Relaxed crystal structures

ZrGeO3 (R-3), relaxed in r2SCAN+U+rVV10:
{"group": "R-3", "cell": {"a": 5.323, "c": 19.042}, "sites": [["Zr", "6c", 0, 0, 0.1705], ["Ge", "6c", 0, 0, 0.3931], ["O", "18f", 0.0048, 0.3281, 0.5571]]}

ZrSiO3 (R-3), relaxed in r2SCAN+U+rVV10:
{"group": "R-3", "cell": {"a": 5.206, "c": 15.48}, "sites": [["Zr", "6c", 0, 0, 0.2053], ["Si", "6c", 0, 0, 0.3872], ["O", "18f", 0.0443, 0.3197, 0.5674]]}

ZrSnO3 (R-3), relaxed in r2SCAN+U+rVV10:
{"group": "R-3", "cell": {"a": 5.425, "c": 20.283}, "sites": [["Zr", "6c", 0, 0, 0.1677], ["Sn", "6c", 0, 0, 0.392], ["O", "18f", 0.0017, 0.3425, 0.5542]]}
